Relaxed point defects in Ge3Si2 (P41212)

Each is one defect in a periodic cell, named by the atoms that it adds and removes. Nearby atoms may have rearranged, and its site needn't be the most stable one. Unless it was free, the lattice is the bulk crystal's, which may come from another functional.

One interstitial Ge atom (Ge37Si24, charge +4), loosely relaxed in r2SCAN+rVV10:
61
Lattice="0 -9.0134 -5.3712 -9.0134 0 -5.3712 9.0134 9.0134 -5.3712" pbc="T T T"
Ge -0.203 1.399 -13.857
Ge -2.663 -2.631 -13.478
Ge 1.395 -0.209 -13.009
Si -0.582 -3.213 -12.424
Ge -1.842 1.858 -12.098
Ge -4.345 -3.097 -11.759
Si 3.236 0.61 -11.768
Ge 0.231 -1.369 -11.186
Ge 0.257 7.542 -11.147
Si -1.222 3.892 -11.035
Ge -6.407 -6.374 -10.829
Ge 2.649 2.692 -10.729
Si 3.944 -1.205 -10.489
Si -5.069 -1.204 -10.45
Ge -1.382 0.227 -10.342
Ge 7.678 0.15 -10.29
Ge -3.153 -4.123 -9.852
Si 0.592 3.308 -9.691
Ge 1.885 -1.861 -9.466
Ge -2.332 -6.553 -9.364
Ge 1.891 7.144 -9.358
Si -3.25 -0.578 -9.122
Si 5.734 -0.574 -9.142
Ge -4.869 -5.874 -8.979
Ge 4.299 3.124 -8.979
Ge -0.139 1.37 -8.54
Si -7.792 -3.928 -8.381
Si 1.247 -3.906 -8.412
Si 1.226 5.087 -8.338
Ge -2.621 -2.583 -8
Ge 6.397 6.318 -8.033
Si -3.905 1.207 -7.78
Si 5.139 1.236 -7.799
Si -3.925 -7.853 -7.707
Ge 1.474 -0.227 -7.683
Ge 3.115 -4.763 -7.204
Ge 3.143 4.298 -7.16
Ge -5.89 -4.655 -7.091
Si -0.558 -3.327 -7.053
Si 8.452 5.68 -6.995
Ge -1.816 1.824 -6.775
Ge -1.801 -7.178 -6.679
Si 3.349 0.575 -6.471
Si -5.664 0.576 -6.398
Ge -4.235 -3.1 -6.257
Ge 4.734 5.892 -6.298
Ge 0.334 -1.444 -5.903
Si -1.142 3.936 -5.761
Si -1.198 -5.089 -5.668
Ge 2.723 2.632 -5.424
Si -5.078 -1.227 -5.045
Ge -1.361 0.119 -4.939
Ge -3.088 -4.305 -4.459
Ge 5.907 4.731 -4.485
Si 0.677 3.272 -4.381
Si 0.597 -5.741 -4.335
Ge 1.881 -1.865 -4.047
Si -3.257 -0.657 -3.696
Ge 4.331 3.104 -3.622
Ge -0.067 1.343 -3.137
Ge 1.487 -0.333 -2.175

One interstitial Ge atom (Ge37Si24, charge -2), relaxed in r2SCAN+rVV10:
61
Lattice="0 -9.0134 -5.3712 -9.0134 0 -5.3712 9.0134 9.0134 -5.3712" pbc="T T T"
Ge -0.188 1.336 -13.867
Ge -2.655 -2.721 -13.427
Ge 1.39 -0.293 -12.985
Si -0.606 -3.368 -12.348
Ge -1.804 1.798 -12.087
Si 3.257 0.508 -11.741
Ge -4.262 -3.222 -11.641
Ge 0.22 -1.476 -11.163
Ge 0.18 7.542 -11.171
Si -1.217 3.859 -11.031
Ge -6.366 -6.411 -10.741
Ge 2.61 2.533 -10.652
Si -5.128 -1.323 -10.518
Si 3.904 -1.329 -10.457
Ge -1.403 0.145 -10.308
Ge 7.593 0.133 -10.273
Ge -3.1 -4.388 -9.808
Si 0.539 3.258 -9.651
Ge 1.845 -1.939 -9.376
Ge 1.808 7.094 -9.403
Si -3.326 -0.673 -9.142
Si 5.688 -0.649 -9.083
Ge 4.298 3.049 -8.957
Ge -4.744 -5.974 -8.929
Ge -0.262 1.345 -8.458
Ge 1.94 0.273 -8.361
Si -7.754 -3.978 -8.323
Si 1.194 -3.969 -8.309
Si 1.199 5.06 -8.334
Ge -2.679 -2.712 -8.051
Ge 6.419 6.308 -8.102
Si -3.959 1.129 -7.778
Si -3.968 -7.854 -7.694
Si 5.143 1.189 -7.737
Ge 3.135 4.299 -7.167
Ge -5.931 -4.843 -7.083
Ge 3.117 -4.787 -7.149
Si -0.605 -3.313 -6.996
Si 8.436 5.636 -7.012
Ge -1.908 1.776 -6.7
Ge -1.901 -7.243 -6.645
Si -5.768 0.525 -6.433
Si 3.326 0.554 -6.392
Ge -4.321 -3.192 -6.273
Ge 4.784 5.851 -6.313
Ge 0.931 0.438 -5.776
Si -1.235 -5.158 -5.691
Si -1.211 3.816 -5.64
Ge 2.669 2.703 -5.41
Si -5.152 -1.287 -5.074
Ge -0.395 -1.99 -5.037
Ge -1.541 0.202 -4.868
Ge -3.11 -4.346 -4.466
Ge 5.905 4.65 -4.457
Si 0.585 -5.76 -4.319
Si 0.611 3.215 -4.32
Ge 1.831 -1.896 -4.04
Si -3.412 -0.643 -3.655
Ge 4.291 3.041 -3.593
Ge -0.285 1.36 -3.081
Ge 1.34 -0.285 -2.252

One interstitial Ge atom (Ge37Si24, charge -4), loosely relaxed in r2SCAN+rVV10:
61
Lattice="0 -9.0134 -5.3712 -9.0134 0 -5.3712 9.0134 9.0134 -5.3712" pbc="T T T"
Ge -0.172 1.415 -13.822
Ge -2.583 -2.657 -13.401
Ge 1.482 -0.167 -12.969
Si -0.54 -3.24 -12.265
Ge -1.831 1.878 -12.054
Si 3.377 0.631 -11.751
Ge -4.261 -3.111 -11.649
Ge 0.286 -1.318 -11.17
Ge 0.24 7.621 -11.142
Si -1.188 3.946 -11.01
Ge -6.318 -6.356 -10.728
Ge 2.716 2.68 -10.728
Si -5.082 -1.194 -10.456
Si 3.951 -1.196 -10.425
Ge 7.641 0.228 -10.276
Ge -1.348 0.253 -10.276
Ge -3.088 -4.229 -9.799
Si 0.651 3.31 -9.7
Ge 1.89 -1.833 -9.391
Ge 1.849 7.163 -9.349
Si -3.257 -0.586 -9.098
Si 5.761 -0.585 -9.069
Ge -4.701 -5.868 -8.931
Ge 4.332 3.155 -8.943
Ge -0.18 1.463 -8.453
Si 1.302 -3.952 -8.408
Si -7.761 -3.9 -8.298
Si 1.194 5.114 -8.311
Ge -2.582 -2.598 -7.997
Ge 6.362 6.393 -8
Si -3.847 -7.75 -7.769
Si 5.113 1.235 -7.749
Ge 1.376 -0.236 -7.589
Ge -2.003 2.837 -7.567
Si -3.715 1.098 -7.534
Ge 3.176 -4.755 -7.175
Ge -5.861 -4.687 -7.101
Ge 3.128 4.337 -7.134
Si -0.456 -3.344 -7.023
Si 8.441 5.749 -6.991
Ge -1.79 -7.129 -6.672
Si -5.682 0.575 -6.4
Si 3.28 0.598 -6.442
Ge -4.264 -3.05 -6.247
Ge 4.781 5.887 -6.214
Ge -2.077 -0.631 -5.867
Ge 0.244 -1.437 -5.76
Si -1.174 -5.078 -5.631
Si -1.195 3.9 -5.587
Ge 2.63 2.652 -5.418
Si -5.111 -1.195 -4.985
Ge -2.166 1.545 -4.849
Ge -3.061 -4.23 -4.438
Si 0.637 -5.704 -4.285
Si 0.626 3.237 -4.291
Ge 5.924 4.618 -4.347
Ge 1.894 -1.85 -3.975
Si -3.239 -0.592 -3.734
Ge 4.276 2.922 -3.589
Ge -0.28 1.34 -3.157
Ge 1.399 -0.208 -2.213

One interstitial Ge atom (Ge37Si24, charge +1, atomic moments summing to 0.5 μB), relaxed in r2SCAN+rVV10:
61
Lattice="0 -9.0134 -5.3712 -9.0134 0 -5.3712 9.0134 9.0134 -5.3712" pbc="T T T"
Ge -0.196 1.356 -13.876
Ge -2.649 -2.673 -13.444
Ge 1.406 -0.247 -13.012
Si -0.587 -3.307 -12.399
Ge -1.818 1.822 -12.11
Si 3.293 0.579 -11.822
Ge -4.266 -3.153 -11.669
Ge 0.228 -1.418 -11.205
Ge 0.241 7.628 -11.183
Si -1.246 3.864 -11.028
Ge -6.339 -6.383 -10.762
Ge 2.647 2.639 -10.763
Si -5.049 -1.233 -10.512
Si 3.921 -1.21 -10.46
Ge -1.369 0.198 -10.333
Ge 7.619 0.211 -10.331
Ge -3.091 -4.302 -9.837
Ge 5.86 4.688 -9.826
Si 0.588 3.294 -9.718
Ge 1.867 -1.883 -9.453
Ge 1.868 7.14 -9.411
Si -3.261 -0.603 -9.136
Si 5.742 -0.614 -9.123
Ge -4.716 -5.9 -8.989
Ge 4.261 3.065 -8.961
Ge -0.22 1.41 -8.522
Si 1.263 -3.927 -8.376
Si 1.215 5.088 -8.374
Si -7.771 -3.954 -8.34
Ge -2.628 -2.65 -8.068
Ge 6.242 6.374 -7.944
Si -3.908 -7.782 -7.769
Ge 1.495 -0.142 -7.793
Si -3.9 1.188 -7.783
Si 5.146 1.203 -7.779
Ge 3.135 -4.753 -7.157
Ge 3.079 4.243 -7.153
Ge -5.844 -4.726 -7.134
Si -0.533 -3.256 -7.051
Si 8.412 5.699 -6.927
Ge -1.859 -7.155 -6.712
Ge -1.85 1.853 -6.737
Si 3.328 0.585 -6.459
Si -5.699 0.572 -6.439
Ge -4.252 -3.099 -6.287
Ge 4.631 5.844 -6.207
Ge 0.338 -1.23 -5.946
Si -1.207 3.901 -5.681
Si -1.173 -5.07 -5.646
Ge 2.639 2.614 -5.377
Si -5.09 -1.225 -5.083
Ge -1.376 0.238 -4.952
Ge 5.883 4.682 -4.449
Si 0.631 -5.776 -4.315
Si 0.593 3.27 -4.327
Ge -0.749 -2.819 -4.218
Ge 1.906 -1.819 -4.042
Si -3.284 -0.576 -3.739
Ge 4.278 3.067 -3.603
Ge -0.216 1.396 -3.107
Ge 1.401 -0.214 -2.261

One interstitial Ge atom (Ge37Si24, charge -1, atomic moments summing to 0.5 μB), loosely relaxed in r2SCAN+rVV10:
61
Lattice="0 -9.0134 -5.3712 -9.0134 0 -5.3712 9.0134 9.0134 -5.3712" pbc="T T T"
Ge -0.182 1.344 -13.876
Ge -2.658 -2.721 -13.423
Ge 1.394 -0.28 -12.992
Si -0.603 -3.363 -12.355
Ge -1.786 1.808 -12.091
Si 3.258 0.518 -11.742
Ge -4.279 -3.194 -11.647
Ge 0.216 -1.465 -11.18
Ge 0.187 7.545 -11.164
Si -1.219 3.869 -11.035
Ge -6.367 -6.401 -10.739
Ge 2.617 2.547 -10.658
Si -5.137 -1.285 -10.515
Si 3.914 -1.315 -10.459
Ge 7.602 0.134 -10.279
Ge -1.399 0.153 -10.313
Ge -3.123 -4.365 -9.814
Si 0.55 3.276 -9.666
Ge 1.848 -1.948 -9.42
Ge 1.816 7.098 -9.398
Si -3.319 -0.654 -9.137
Si 5.705 -0.654 -9.087
Ge 4.303 3.061 -8.96
Ge -4.747 -5.963 -8.932
Ge -0.256 1.369 -8.482
Si -7.772 -3.988 -8.317
Si 1.205 -3.952 -8.312
Ge 1.872 0.191 -8.284
Si 1.21 5.061 -8.331
Ge -2.69 -2.702 -8.052
Ge 6.39 6.303 -8.084
Si -3.943 1.148 -7.772
Si 5.179 1.201 -7.76
Si -3.968 -7.849 -7.702
Ge 3.134 4.279 -7.16
Ge -5.93 -4.834 -7.087
Ge 3.114 -4.778 -7.141
Si -0.616 -3.333 -7.009
Si 8.424 5.654 -7.011
Ge -1.902 -7.25 -6.654
Ge -1.886 1.779 -6.692
Si -5.752 0.538 -6.423
Si 3.363 0.592 -6.433
Ge -4.324 -3.183 -6.274
Ge 4.767 5.844 -6.3
Ge 0.924 0.174 -5.791
Si -1.246 -5.17 -5.699
Si -1.224 3.837 -5.635
Ge 2.657 2.666 -5.396
Si -5.15 -1.282 -5.074
Ge -0.405 -2.029 -5.036
Ge -1.53 0.2 -4.849
Ge -3.113 -4.337 -4.47
Ge 5.899 4.654 -4.458
Si 0.58 -5.758 -4.332
Si 0.594 3.229 -4.299
Ge 1.843 -1.901 -4.001
Si -3.41 -0.647 -3.656
Ge 4.282 3.054 -3.585
Ge -0.269 1.354 -3.07
Ge 1.353 -0.278 -2.231

One interstitial Ge atom (Ge37Si24, charge -3, atomic moments summing to 0.4 μB), loosely relaxed in r2SCAN+rVV10:
61
Lattice="0 -9.0134 -5.3712 -9.0134 0 -5.3712 9.0134 9.0134 -5.3712" pbc="T T T"
Ge -0.174 1.414 -13.832
Ge -2.589 -2.657 -13.395
Ge 1.471 -0.172 -12.976
Si -0.53 -3.246 -12.283
Ge -1.833 1.871 -12.065
Si 3.382 0.625 -11.788
Ge -4.26 -3.107 -11.648
Ge 0.288 -1.328 -11.169
Ge 0.232 7.625 -11.149
Si -1.198 3.936 -11.01
Ge 2.717 2.681 -10.753
Ge -6.324 -6.354 -10.73
Si -5.085 -1.197 -10.463
Si 3.948 -1.202 -10.446
Ge -1.361 0.24 -10.291
Ge 7.637 0.227 -10.276
Ge -3.092 -4.225 -9.801
Si 0.651 3.289 -9.72
Ge 1.89 -1.799 -9.373
Ge 1.834 7.159 -9.356
Si -3.263 -0.592 -9.098
Si 5.757 -0.596 -9.082
Ge 4.332 3.139 -8.961
Ge -4.696 -5.865 -8.943
Ge -0.201 1.456 -8.476
Si 1.311 -3.915 -8.393
Si -7.773 -3.89 -8.308
Si 1.204 5.095 -8.328
Ge -2.598 -2.604 -7.997
Ge 6.339 6.351 -7.978
Si -3.819 -7.75 -7.79
Si 5.116 1.227 -7.76
Ge 1.361 -0.208 -7.579
Si -3.747 1.116 -7.579
Ge -1.993 2.798 -7.51
Ge 3.168 -4.74 -7.158
Ge -5.866 -4.682 -7.126
Ge 3.132 4.316 -7.148
Si -0.47 -3.341 -7.026
Si 8.428 5.741 -6.986
Ge -1.787 -7.124 -6.655
Si -5.679 0.568 -6.38
Si 3.283 0.601 -6.441
Ge -4.272 -3.06 -6.248
Ge 4.765 5.86 -6.201
Ge 0.23 -1.438 -5.771
Ge -2.074 -0.614 -5.826
Si -1.174 -5.071 -5.625
Si -1.181 3.931 -5.571
Ge 2.649 2.657 -5.403
Si -5.116 -1.216 -4.97
Ge -2.069 1.55 -4.822
Ge -3.071 -4.241 -4.44
Si 0.636 -5.701 -4.286
Si 0.651 3.277 -4.277
Ge 5.928 4.622 -4.338
Ge 1.88 -1.837 -3.995
Si -3.24 -0.645 -3.705
Ge 4.272 2.963 -3.578
Ge -0.225 1.403 -3.102
Ge 1.413 -0.211 -2.216

One interstitial Si atom (Ge36Si25, charge -2), loosely relaxed in r2SCAN+rVV10:
61
Lattice="0 -9.0134 -5.3712 -9.0134 0 -5.3712 9.0134 9.0134 -5.3712" pbc="T T T"
Ge -0.279 1.528 -13.745
Ge -2.592 -2.595 -13.443
Ge 1.431 -0.091 -13.081
Si -0.539 -3.252 -12.385
Ge -1.918 1.856 -11.971
Si 3.34 0.616 -11.831
Ge -4.274 -3.096 -11.732
Ge 0.243 -1.307 -11.249
Ge 0.25 7.705 -11.163
Si -1.194 3.935 -10.996
Ge 2.685 2.641 -10.713
Si -6.447 -4.702 -10.531
Si -5.09 -1.224 -10.459
Si 3.949 -1.177 -10.477
Ge -1.402 0.197 -10.272
Ge 7.68 0.3 -10.238
Ge -6.571 -7.386 -9.932
Ge -3.11 -4.325 -9.907
Si 0.628 3.293 -9.666
Ge 1.851 -1.798 -9.489
Ge 1.903 7.213 -9.426
Si -3.287 -0.625 -9.085
Si 5.772 -0.548 -9.118
Ge -4.806 -5.88 -9.001
Ge 4.322 3.117 -8.951
Si 1.246 -3.859 -8.481
Ge -0.188 1.388 -8.483
Si 1.269 5.141 -8.369
Si -7.803 -3.874 -8.279
Ge -2.634 -2.711 -8.099
Ge 6.403 6.376 -8.063
Si -3.836 -7.76 -7.772
Si -3.86 1.221 -7.785
Si 5.104 1.219 -7.739
Ge 1.418 -0.244 -7.642
Ge 3.161 -4.702 -7.377
Ge 3.155 4.322 -7.158
Ge -5.893 -4.741 -7.104
Si -0.542 -3.31 -7.062
Si 8.438 5.764 -6.919
Ge -1.792 -7.172 -6.709
Ge -1.819 1.859 -6.722
Si -5.665 0.596 -6.478
Si 3.288 0.576 -6.438
Ge -4.236 -3.162 -6.278
Ge 4.766 5.926 -6.285
Ge 0.237 -1.422 -5.833
Si -1.192 -5.095 -5.705
Si -1.18 3.93 -5.701
Ge 2.687 2.654 -5.424
Si -5.038 -1.232 -5.153
Ge -1.365 0.216 -4.949
Ge -3.058 -4.309 -4.45
Ge 5.947 4.775 -4.453
Si 0.629 3.307 -4.385
Si 0.579 -5.641 -4.327
Ge 1.85 -1.872 -4.05
Si -3.268 -0.573 -3.745
Ge 4.386 3.069 -3.708
Ge -0.173 1.434 -3.141
Ge 1.433 -0.191 -2.291

One interstitial Si atom (Ge36Si25, charge -1, atomic moments summing to 0.4 μB), loosely relaxed in r2SCAN+rVV10:
61
Lattice="0 -9.0134 -5.3712 -9.0134 0 -5.3712 9.0134 9.0134 -5.3712" pbc="T T T"
Ge -0.3 1.459 -13.776
Ge -2.587 -2.589 -13.457
Ge 1.4 -0.138 -13.034
Si -0.541 -3.258 -12.398
Ge -1.917 1.874 -11.997
Si 3.309 0.617 -11.822
Ge -4.254 -3.067 -11.732
Ge 0.217 -1.337 -11.217
Ge 0.252 7.69 -11.167
Si -1.197 3.95 -11.021
Ge 2.671 2.658 -10.727
Si -6.389 -4.869 -10.523
Si -5.085 -1.211 -10.452
Si 3.931 -1.185 -10.475
Ge -1.406 0.216 -10.285
Ge 7.649 0.273 -10.286
Ge -6.522 -7.451 -9.861
Ge -3.082 -4.279 -9.903
Si 0.612 3.3 -9.684
Ge 1.844 -1.803 -9.47
Ge 1.901 7.214 -9.42
Si -3.282 -0.603 -9.08
Si 5.75 -0.55 -9.129
Ge -4.727 -5.847 -8.957
Ge 4.318 3.12 -8.967
Ge -0.196 1.4 -8.492
Si 1.252 -3.862 -8.449
Si 1.264 5.137 -8.38
Si -7.785 -3.872 -8.312
Ge -2.623 -2.682 -8.083
Ge 6.399 6.386 -8.064
Si -3.869 -7.773 -7.773
Si -3.869 1.242 -7.786
Si 5.096 1.225 -7.752
Ge 1.407 -0.228 -7.645
Ge 3.2 -4.688 -7.374
Ge 3.152 4.323 -7.172
Ge -5.887 -4.716 -7.106
Si -0.537 -3.301 -7.043
Si 8.448 5.769 -6.95
Ge -1.807 -7.154 -6.722
Ge -1.822 1.859 -6.724
Si -5.667 0.594 -6.476
Si 3.284 0.58 -6.44
Ge -4.224 -3.159 -6.275
Ge 4.756 5.929 -6.297
Ge 0.239 -1.405 -5.828
Si -1.181 -5.095 -5.686
Si -1.182 3.928 -5.711
Ge 2.672 2.664 -5.433
Si -5.035 -1.236 -5.149
Ge -1.359 0.226 -4.952
Ge 5.942 4.79 -4.471
Ge -3.055 -4.305 -4.447
Si 0.621 3.316 -4.367
Si 0.575 -5.688 -4.276
Ge 1.856 -1.845 -4.04
Si -3.262 -0.572 -3.761
Ge 4.386 3.08 -3.729
Ge -0.181 1.433 -3.138
Ge 1.424 -0.182 -2.277

Ge in place of one Si atom (Ge37Si23, charge -2), loosely relaxed in r2SCAN+rVV10:
60
Lattice="0 -9.0134 -5.3712 -9.0134 0 -5.3712 9.0134 9.0134 -5.3712" pbc="T T T"
Ge -0.186 1.299 -13.851
Ge -2.609 -2.625 -13.395
Ge 1.717 -0.049 -12.916
Si -0.566 -3.267 -12.325
Ge -1.84 1.861 -12.094
Ge -4.27 -3.115 -11.664
Ge 0.298 -1.302 -11.259
Ge 0.214 7.603 -11.186
Ge 4.259 0.94 -11.018
Si -1.232 3.917 -11.025
Ge -6.39 -6.363 -10.76
Ge 2.547 2.671 -10.741
Si -5.083 -1.221 -10.453
Si 3.896 -1.294 -10.355
Ge 7.589 0.214 -10.352
Ge -1.374 0.226 -10.319
Ge -3.133 -4.31 -9.829
Si 0.548 3.331 -9.626
Ge 1.803 -1.863 -9.415
Ge 1.807 7.224 -9.354
Si -3.261 -0.594 -9.113
Si 5.717 -0.571 -9.088
Ge -4.759 -5.921 -8.961
Ge 4.199 3.173 -8.928
Ge -0.216 1.393 -8.474
Si -7.81 -3.944 -8.372
Si 1.21 -3.923 -8.35
Si 1.215 5.14 -8.312
Ge -2.654 -2.664 -8.056
Ge 6.339 6.354 -8.06
Si -3.876 -7.808 -7.824
Si -3.9 1.21 -7.758
Si 5.089 1.267 -7.766
Ge 1.417 -0.222 -7.624
Ge 3.119 -4.721 -7.152
Ge -5.928 -4.741 -7.136
Ge 3.095 4.347 -7.08
Si -0.589 -3.311 -6.991
Si 8.419 5.71 -7.016
Ge -1.816 -7.164 -6.79
Ge -1.841 1.838 -6.688
Si -5.719 0.57 -6.43
Si 3.303 0.603 -6.406
Ge -4.302 -3.133 -6.298
Ge 4.725 5.921 -6.255
Ge 0.244 -1.409 -5.824
Si -1.24 -5.127 -5.664
Si -1.211 3.911 -5.642
Ge 2.664 2.67 -5.364
Si -5.128 -1.255 -5.089
Ge -1.368 0.195 -4.929
Ge -3.144 -4.307 -4.465
Ge 5.918 4.75 -4.443
Si 0.55 -5.771 -4.307
Si 0.596 3.275 -4.31
Ge 1.864 -1.888 -4.05
Si -3.292 -0.614 -3.779
Ge 4.308 3.117 -3.592
Ge -0.158 1.374 -3.127
Ge 1.412 -0.265 -2.263

One interstitial Ge atom (Ge73Si48, charge +2), loosely relaxed in r2SCAN+rVV10:
121
Lattice="-9.0134 9.0134 -5.3712 9.0134 9.0134 -5.3712 0 -9.0134 -10.7423" pbc="T T T"
Ge 1.86 7.176 -20.142
Ge -0.204 10.411 -19.221
Si 1.224 5.112 -19.096
Ge -2.64 6.355 -18.823
Ge 1.412 8.801 -18.363
Ge 3.117 4.3 -17.902
Si -0.589 5.738 -17.759
Ge -4.265 5.897 -17.045
Ge 0.217 7.623 -16.546
Si -1.218 3.925 -16.42
Ge -6.343 2.679 -16.13
Ge 2.656 2.666 -16.13
Si 3.903 7.801 -15.816
Ge -1.402 0.229 -15.693
Ge 7.623 0.217 -15.667
Ge -1.382 9.228 -15.667
Ge -3.099 4.731 -15.205
Ge 5.82 4.7 -15.22
Si 0.598 3.318 -15.085
Si 0.6 12.3 -15.031
Ge 1.88 -1.843 -14.819
Ge 1.845 7.175 -14.764
Si -3.294 -0.572 -14.498
Si 5.726 -0.598 -14.485
Si -3.276 8.424 -14.476
Ge -4.715 3.12 -14.353
Ge 4.251 3.07 -14.305
Ge -0.221 1.433 -13.892
Si 1.267 -3.901 -13.753
Ge -0.207 10.404 -13.839
Si 1.201 5.116 -13.723
Ge -2.661 -2.636 -13.458
Ge -2.653 6.361 -13.432
Ge 6.207 6.37 -13.3
Ge 1.497 -0.11 -13.135
Si -3.915 1.228 -13.14
Si 5.135 1.212 -13.127
Ge 1.402 8.799 -12.984
Ge 3.132 -4.712 -12.532
Si -0.571 -3.252 -12.464
Ge -5.848 4.273 -12.479
Ge 3.059 4.269 -12.506
Si -0.602 5.734 -12.372
Si -0.591 14.745 -12.364
Ge 7.182 1.833 -12.079
Ge -1.849 1.869 -12.106
Ge -1.847 10.863 -12.08
Si -5.719 0.606 -11.79
Si 3.317 0.618 -11.791
Si 3.288 9.619 -11.793
Ge -4.302 -3.076 -11.686
Ge -4.273 5.926 -11.645
Ge 4.608 5.861 -11.527
Ge 0.322 -1.265 -11.314
Ge 0.208 7.624 -11.167
Ge 0.22 16.639 -11.167
Si -1.214 -5.108 -11.087
Si -1.216 3.918 -11.029
Si 7.771 3.863 -10.98
Si -1.212 12.924 -11.035
Ge -6.359 2.649 -10.713
Ge 2.649 2.646 -10.716
Ge 2.659 11.681 -10.743
Si 3.96 -1.214 -10.493
Si -5.103 7.801 -10.44
Si 3.887 7.829 -10.413
Ge -1.39 0.242 -10.316
Ge -1.399 9.235 -10.307
Ge -3.1 4.729 -9.827
Ge 5.897 4.697 -9.782
Ge -3.102 13.736 -9.846
Si 0.605 -5.729 -9.693
Si 0.593 3.294 -9.682
Si 0.6 12.307 -9.69
Ge -0.81 -2.925 -9.607
Ge 1.91 -1.816 -9.398
Ge -7.156 7.168 -9.383
Ge 1.83 7.181 -9.379
Si -3.301 -0.575 -9.104
Si -3.285 8.425 -9.106
Si 5.733 8.415 -9.102
Ge -4.716 3.128 -8.961
Ge -4.706 12.125 -8.979
Ge 4.3 12.133 -8.98
Ge 4.28 3.093 -8.943
Ge -0.212 1.406 -8.476
Ge -0.217 10.421 -8.491
Si 1.242 -3.918 -8.297
Si -7.795 5.111 -8.336
Si 1.219 5.109 -8.342
Ge -2.651 6.366 -8.058
Ge 6.373 6.358 -8.051
Si -3.909 1.24 -7.758
Si 5.107 1.212 -7.755
Si -3.905 10.241 -7.769
Si 5.088 10.238 -7.78
Ge 1.399 -0.201 -7.619
Ge -7.614 8.807 -7.617
Ge 1.379 8.814 -7.614
Ge -5.904 4.303 -7.14
Ge 3.103 4.296 -7.14
Si -0.599 5.731 -7.01
Si -0.62 -3.301 -6.885
Ge -1.849 1.857 -6.707
Ge -1.848 10.877 -6.721
Si 3.294 0.595 -6.413
Si -5.722 9.62 -6.431
Si 3.284 9.614 -6.435
Ge -4.293 5.917 -6.292
Ge 4.729 5.898 -6.298
Ge 0.222 -1.363 -5.783
Ge 0.199 7.622 -5.804
Si -1.212 3.92 -5.665
Ge 2.665 2.658 -5.37
Si -5.105 7.806 -5.09
Si 3.935 7.8 -5.115
Ge -1.403 0.236 -4.93
Ge -3.106 4.726 -4.476
Si 0.605 3.296 -4.332
Ge -0.194 1.413 -3.119
Ge -1.858 1.804 -1.356

One interstitial Si atom (Ge72Si49, charge +4), loosely relaxed in r2SCAN+rVV10:
121
Lattice="-9.0134 9.0134 -5.3712 9.0134 9.0134 -5.3712 0 -9.0134 -10.7423" pbc="T T T"
Ge 1.827 7.148 -20.157
Ge -0.2 10.413 -19.218
Si 1.188 5.106 -19.109
Ge -2.667 6.351 -18.809
Ge 1.402 8.774 -18.381
Ge 3.053 4.263 -17.923
Si -0.615 5.723 -17.76
Ge -4.291 5.904 -17.028
Ge 0.186 7.624 -16.568
Si -1.211 3.9 -16.413
Ge -6.386 2.659 -16.15
Ge 2.67 2.663 -16.11
Ge -1.345 0.221 -15.683
Ge 7.628 0.213 -15.667
Si 3.852 7.785 -15.717
Ge -1.399 9.241 -15.677
Ge -3.073 4.738 -15.21
Si 0.604 3.289 -15.075
Ge 5.952 4.69 -15.15
Si 0.586 12.3 -15.05
Ge 1.878 -1.858 -14.771
Ge 1.73 7.143 -14.741
Si -3.289 -0.587 -14.554
Si 5.735 -0.599 -14.479
Si -3.278 8.418 -14.478
Ge -4.777 3.2 -14.391
Ge 4.302 3.103 -14.323
Ge -0.165 1.385 -13.869
Ge -0.223 10.414 -13.854
Si 1.25 -3.922 -13.737
Si 1.214 5.061 -13.691
Ge -2.585 -2.719 -13.447
Ge -2.65 6.36 -13.423
Si -3.909 1.298 -13.168
Si 5.121 1.21 -13.136
Ge 1.438 -0.224 -13
Ge 1.385 8.82 -12.978
Ge 3.13 -4.724 -12.531
Ge -5.911 4.302 -12.484
Ge 3.12 4.291 -12.51
Si -0.533 -3.327 -12.356
Si -0.594 5.742 -12.372
Si -0.595 14.733 -12.379
Ge 7.173 1.85 -12.085
Ge -1.795 1.925 -12.129
Ge -1.857 10.863 -12.084
Si -3.292 -0.719 -11.884
Si -5.746 0.609 -11.768
Si 3.312 0.594 -11.788
Si 3.287 9.611 -11.781
Ge -4.285 5.909 -11.653
Ge -4.293 -3.205 -11.602
Ge 4.704 5.91 -11.637
Ge 0.287 -1.431 -11.184
Ge 0.212 7.63 -11.157
Ge 0.202 16.63 -11.182
Si -1.208 -5.128 -11.032
Si 7.795 3.904 -11.033
Si -1.209 3.963 -10.986
Si -1.221 12.922 -11.039
Ge -6.338 2.683 -10.701
Ge 2.684 2.653 -10.739
Ge 2.646 11.679 -10.741
Si -5.108 7.798 -10.46
Si 3.927 -1.22 -10.447
Ge -1.365 0.179 -10.37
Si 3.913 7.804 -10.439
Ge -1.4 9.241 -10.313
Ge -3.112 4.748 -9.821
Ge 5.917 4.727 -9.83
Ge -3.105 13.734 -9.841
Si 0.604 -5.728 -9.68
Si 0.616 3.277 -9.705
Si 0.583 12.291 -9.692
Ge 1.882 -1.858 -9.374
Ge -7.149 7.169 -9.388
Ge 1.85 7.162 -9.395
Si -3.289 8.432 -9.127
Si 5.728 8.41 -9.096
Si -3.293 -0.599 -9.018
Ge 4.31 3.118 -8.968
Ge -4.708 12.123 -8.98
Ge 4.291 12.105 -8.959
Ge -4.706 3.147 -8.946
Ge -0.214 10.401 -8.485
Ge -0.188 1.44 -8.414
Si -7.797 5.108 -8.355
Si 1.219 -3.919 -8.341
Si 1.224 5.107 -8.335
Ge -2.648 6.387 -8.065
Ge 6.364 6.352 -8.053
Ge -2.627 -2.675 -8.034
Si 5.103 1.219 -7.77
Si -3.913 10.231 -7.773
Si 5.125 10.227 -7.756
Si -3.921 1.26 -7.744
Ge 1.393 -0.239 -7.608
Ge -7.613 8.792 -7.616
Ge 1.401 8.805 -7.615
Ge 3.12 4.293 -7.153
Ge -5.923 4.305 -7.137
Si -0.572 -3.292 -6.979
Si -0.601 5.731 -7.017
Ge -1.863 1.83 -6.665
Ge -1.858 10.863 -6.725
Si 3.29 0.605 -6.427
Si -5.716 9.615 -6.423
Si 3.303 9.609 -6.427
Ge -4.3 5.925 -6.317
Ge 4.723 5.905 -6.288
Ge 0.22 -1.402 -5.779
Ge 0.236 7.594 -5.792
Si -1.182 3.92 -5.668
Ge 2.672 2.662 -5.378
Si -5.143 7.785 -5.087
Si 3.927 7.799 -5.085
Ge -1.391 0.192 -4.911
Ge -3.151 4.676 -4.543
Si 0.615 3.278 -4.321
Ge -0.196 1.395 -3.112
Ge -1.832 1.833 -1.337
